Relaxed surfaces of Ta5Ir3O (P63/mcm)

Miller indices refer to the conventional cell with roughly a = 7.8 Å, c = 5.1 Å. A slab's termination, or an adsorbate's site, needn't be the most stable one. Unless it was free, the lattice is the bulk crystal's, which may come from another functional.

A (10-10) slab (12 Ir, 4 O and 20 Ta atoms), relaxed in r2SCAN with the first 14 atoms held:
36
Lattice="5.1113 0 0 0 7.8717 0 0 0 26.8595" pbc="T T F"
Ta 3.833 2.969 10.918
Ta 1.278 4.903 10.918
Ir 3.833 0.739 12.592
Ta 1.278 2.002 12.592
O 0 3.936 12.592
O 2.556 3.936 12.592
Ta 3.833 5.869 12.592
Ir 1.278 7.133 12.592
Ta 3.833 2.969 14.267
Ta 1.278 4.903 14.267
Ta 0 0 14.865
Ta 2.556 0 14.865
Ir 1.278 2.337 15.361
Ir 3.833 5.534 15.361
Ta 1.278 0.946 7.674
Ta 3.833 6.926 7.674
Ta 0 3.936 8.069
Ta 2.556 3.936 8.069
Ir 3.833 1.546 8.353
Ir 1.278 6.326 8.353
Ir 1.278 2.386 9.9
Ir 3.833 5.486 9.9
Ta 0 0 10.327
Ta 2.556 0 10.327
Ir 3.833 1.609 16.628
Ir 1.278 6.263 16.628
Ta 0 3.936 17.132
Ta 2.556 3.936 17.132
Ta 1.278 1.05 17.876
Ta 3.833 6.822 17.876
O 0 0 19.241
O 2.556 0 19.241
Ta 3.833 1.793 19.169
Ta 1.278 6.079 19.169
Ir 1.278 3.313 19.325
Ir 3.833 4.559 19.325

A (0001) slab (36 Ir, 12 O and 60 Ta atoms), relaxed in r2SCAN:
108
Lattice="7.8717 0 0 0 13.6341 0 0 0 30.2339" pbc="T T F"
Ta 7.81 9.127 7.464
Ta 3.985 11.382 7.467
O 7.863 13.545 7.848
Ir 1.625 10.827 8.384
Ir 5.542 9.612 8.686
Ta 6.92 1.47 8.844
Ta 6.936 12.001 8.819
Ta 1.806 13.572 8.834
Ir 5.417 4.294 8.912
Ta 2.95 5.23 8.946
Ir 0.88 6.919 8.883
Ta 5.925 6.909 8.918
Ta 2.927 8.66 8.876
Ir 4.654 13.547 8.858
Ir 1.544 2.654 8.99
Ta 3.965 2.267 9.634
Ta 7.866 4.539 9.625
O 3.95 6.995 9.772
Ta 0.068 9.181 9.973
Ta 3.823 11.336 9.978
O 7.85 13.557 10.218
Ir 6.343 2.681 11.185
Ir 7.142 6.815 11.245
Ir 6.22 10.832 11.242
Ir 3.174 0.034 11.266
Ta 1.015 1.716 11.34
Ir 2.378 4.116 11.276
Ta 4.987 5.037 11.329
Ta 1.993 6.834 11.35
Ta 4.855 8.477 11.298
Ta 5.912 13.587 11.348
Ta 0.947 11.98 11.39
Ir 2.367 9.496 11.524
Ta 3.983 2.265 12.441
Ta 0.014 4.528 12.436
O 4.031 6.686 12.392
Ta 7.807 9.098 12.572
Ta 3.927 11.378 12.573
O 7.867 13.575 12.71
Ir 1.638 2.789 13.776
Ir 5.564 4.027 13.818
Ta 2.974 5.148 13.804
Ir 0.738 6.808 13.848
Ta 5.873 6.826 13.802
Ir 4.673 13.627 13.829
Ta 6.911 1.645 13.868
Ta 2.935 8.555 13.925
Ir 5.511 9.578 13.918
Ir 1.559 10.874 13.888
Ta 6.878 11.927 13.9
Ta 1.94 13.617 13.885
Ta 3.947 2.26 15.046
Ta 0.022 4.548 15.043
O 3.924 6.857 14.986
O 0.012 0.04 15.248
Ta 7.86 9.078 15.188
Ta 3.914 11.365 15.191
Ta 1.001 1.738 16.309
Ir 6.297 2.761 16.316
Ir 2.377 4.057 16.346
Ta 4.93 5.11 16.334
Ta 1.996 6.8 16.349
Ta 5.935 0.009 16.432
Ir 7.135 6.81 16.405
Ta 4.896 8.463 16.366
Ir 6.244 10.844 16.416
Ta 0.962 11.965 16.43
Ir 3.197 13.625 16.386
Ir 2.298 9.606 16.458
O 3.941 6.758 17.524
Ta 4 2.281 17.662
Ta 0.009 4.561 17.661
Ta 7.825 9.082 17.793
Ta 3.922 11.345 17.798
O 7.776 13.503 17.842
Ir 1.569 2.679 18.709
Ta 2.989 5.163 18.844
Ta 1.943 0.017 18.884
Ta 6.953 1.66 18.936
Ta 5.896 6.77 18.886
Ta 2.921 8.533 18.894
Ta 6.82 11.854 18.905
Ir 5.587 4.015 18.992
Ir 0.762 6.851 18.968
Ir 5.464 9.498 19.049
Ir 1.558 10.933 18.958
Ir 4.666 13.632 18.989
O 3.958 6.74 20.016
Ta 3.868 2.364 20.261
Ta 0.113 4.519 20.256
O 7.857 0.177 20.462
Ta 7.843 9.084 20.6
Ta 3.941 11.356 20.609
Ir 2.392 9.471 21.244
Ta 5.882 0.092 21.316
Ir 6.391 11.111 21.322
Ta 0.986 12.047 21.288
Ir 3.056 0.102 21.351
Ta 1.009 1.843 21.357
Ta 4.871 5.184 21.415
Ir 7.153 6.73 21.376
Ta 2.129 6.755 21.4
Ta 4.888 8.287 21.39
Ir 6.266 2.795 21.548
Ir 2.311 4.01 21.85
O 3.944 6.728 22.386
Ta 3.997 2.31 22.77
Ta 7.822 4.565 22.767

A (10-11) slab (36 Ir, 12 O and 60 Ta atoms), relaxed in r2SCAN:
108
Lattice="9.3856 0 0 2.7836 14.2922 0 0 0 27.1684" pbc="T T F"
O 2.451 2.056 7.267
O 7.71 8.155 7.815
Ta 3.64 0.664 7.943
Ir 5.345 5.291 7.917
Ta 2.694 5.856 7.971
Ta 9.646 7.835 8.052
Ta 8.47 12.698 8.111
Ir 11.394 12.278 8.19
Ir 6.045 12.284 8.321
Ir 9.66 5.208 8.502
Ta 1.234 2.834 8.582
Ta 7.388 3.653 8.6
Ta 7.374 9.867 8.737
Ta 3.995 10.645 8.655
Ir 5.936 1.267 8.931
Ir 2.703 8.373 8.908
Ta 4.627 3.516 9.413
Ta 7.328 6.731 9.445
Ta 10.394 10.373 9.495
Ta 3.923 13.767 9.596
O 2.665 0.969 9.669
Ir 8.84 1.564 10.031
Ta 4.224 6.41 10.017
Ta 10.173 13.536 10.001
Ir 5.459 8.76 10.183
Ir 2.295 4.419 10.381
Ta 10.394 7.015 10.605
Ta 5.572 11.336 10.735
Ir 8.414 11.62 10.715
Ta 7.105 14.131 10.654
Ta 8.828 4.155 10.75
Ir 6.232 4.601 11.096
Ir 2.927 11.716 11.099
Ta 1.91 1.928 11.523
Ta 6.533 1.948 11.486
Ta 3.218 9.102 11.545
Ta 7.978 9.077 11.537
O 10.175 8.933 11.583
O 4.126 1.806 11.662
Ir 8.207 6.383 12.183
Ta 5.551 6.926 12.175
Ir 4.861 13.489 12.165
Ta 11.599 14.07 12.164
Ir 2.949 6.457 12.509
Ta 4.078 4.01 12.571
Ta 10.176 11.147 12.62
Ir 9.029 13.642 12.557
Ir 8.948 2.38 12.846
Ta 10.286 4.731 12.839
Ir 5.657 9.531 12.939
Ta 6.939 11.87 12.906
Ta 4.061 0.8 13.559
O 5.577 2.615 13.618
Ta 7.097 4.328 13.609
Ta 10.122 7.961 13.559
O 2.256 9.674 13.551
Ta 3.773 11.489 13.609
Ir 2.176 2.759 14.229
Ta 0.894 0.42 14.262
Ta 6.933 7.558 14.329
Ir 8.271 9.909 14.322
Ta 7.043 1.143 14.548
Ta 3.755 8.279 14.597
Ir 10.973 12.939 14.612
Ir 4.885 5.832 14.66
Ta 2.283 5.363 14.993
Ir 9.012 5.906 14.985
Ta 8.403 12.512 15.004
Ir 5.756 13.092 15.003
O 3.707 10.483 15.507
Ta 4.615 3.187 15.623
Ta 9.24 3.212 15.632
O 7.044 3.356 15.585
Ta 5.924 10.362 15.645
Ta 10.686 10.341 15.682
Ir 4.906 0.573 16.07
Ir 1.601 7.688 16.072
Ta 2.261 0.953 16.433
Ta 8.391 8.134 16.418
Ir 8.805 0.669 16.453
Ta 3.512 12.451 16.514
Ta 6.825 5.275 16.563
Ir 5.539 7.87 16.787
Ir 2.375 3.53 16.986
Ir 8.379 10.725 17.138
Ta 3.61 5.879 17.151
Ta 9.829 13.046 17.167
O 5.169 11.32 17.5
Ta 6.693 12.814 17.573
Ta 6.825 1.917 17.674
Ta 9.891 5.558 17.724
Ta 3.206 8.773 17.755
Ir 11.283 11.022 18.237
Ir 5.13 3.916 18.26
Ta 9.845 2.423 18.432
Ta 3.839 1.644 18.513
Ta 9.831 8.637 18.568
Ta 6.599 9.455 18.586
Ir 7.559 7.081 18.666
Ir 1.788 0.006 18.848
Ir 5.825 0.012 18.978
Ta 7.573 4.455 19.116
Ta 11.533 13.883 19.057
Ta 5.139 6.434 19.197
Ta 4.194 11.626 19.225
Ir 2.488 6.999 19.251
O 9.509 4.135 19.353
O 5.382 10.233 19.902

A (11-22) slab (30 Ir, 10 O and 50 Ta atoms), relaxed in r2SCAN:
90
Lattice="9.3856 0 0 0 13.6341 0 0 0 24.8126" pbc="T T F"
Ir 6.206 0 7.851
Ta 1.366 1.648 7.934
Ta 2.775 4.529 7.943
Ta 2.775 9.105 7.943
Ta 1.366 11.987 7.934
Ta 7.452 2.397 7.965
Ta 7.452 11.238 7.965
O 2.715 0 8.075
Ir 5.42 4.041 8.099
Ir 5.42 9.593 8.099
Ta 5.326 6.817 8.281
Ir 0.261 4.083 8.403
O 7.338 6.817 8.365
Ir 0.261 9.551 8.403
Ta 0.351 6.817 8.487
Ir 8.847 0 8.676
Ta 4.401 1.63 8.663
Ta 4.401 12.004 8.663
Ir 2.798 6.817 9.334
Ta 7.415 5.084 9.645
Ta 7.415 8.55 9.645
Ir 2.15 2.778 10.05
Ir 2.15 10.856 10.05
Ta 8.827 2.292 10.208
Ta 4.117 4.578 10.216
Ta 4.117 9.056 10.216
Ta 8.827 11.343 10.208
O 4.007 0 10.334
Ta 6.627 0 10.338
O 8.798 6.817 10.349
Ta 1.899 0 10.363
Ir 6.18 2.686 10.488
Ir 6.18 10.948 10.488
Ta 1.005 5.133 10.886
Ta 1.005 8.501 10.886
Ir 5.492 6.817 10.952
Ir 8.928 0 11.649
Ta 4.077 1.705 11.829
Ta 4.077 11.929 11.829
Ir 8.195 4.036 12.168
Ir 8.195 9.598 12.168
Ta 7.838 6.817 12.344
O 5.567 0 12.406
Ta 0.874 2.255 12.406
Ta 5.567 4.513 12.406
O 0.874 6.817 12.406
Ta 5.567 9.121 12.406
Ta 0.874 11.379 12.406
Ta 3.297 6.817 12.468
Ir 2.94 4.036 12.645
Ir 2.94 9.598 12.645
Ta 7.058 1.705 12.984
Ta 7.058 11.929 12.984
Ir 2.206 0 13.163
Ta 0.743 5.133 13.927
Ir 5.642 6.817 13.861
Ta 0.743 8.501 13.927
Ir 4.955 2.686 14.325
Ir 4.955 10.948 14.325
Ta 9.235 0 14.45
Ta 4.508 0 14.475
O 7.127 0 14.479
O 2.336 6.817 14.464
Ta 2.307 2.292 14.605
Ta 7.018 4.578 14.596
Ta 7.018 9.056 14.596
Ta 2.307 11.343 14.605
Ir 8.984 2.778 14.763
Ir 8.984 10.856 14.763
Ta 3.719 5.084 15.168
Ta 3.719 8.55 15.168
Ir 8.336 6.817 15.478
Ir 2.287 0 16.136
Ta 6.734 1.63 16.149
Ta 6.734 12.004 16.149
Ta 1.398 6.817 16.326
Ir 1.487 4.083 16.41
O 3.796 6.817 16.447
Ir 1.487 9.551 16.41
Ta 5.808 6.817 16.532
O 8.419 0 16.738
Ir 5.714 4.041 16.713
Ir 5.714 9.593 16.713
Ta 3.682 2.397 16.847
Ta 3.682 11.238 16.847
Ta 0.383 1.648 16.878
Ta 8.36 4.529 16.869
Ta 8.36 9.105 16.869
Ta 0.383 11.987 16.878
Ir 4.928 0 16.961
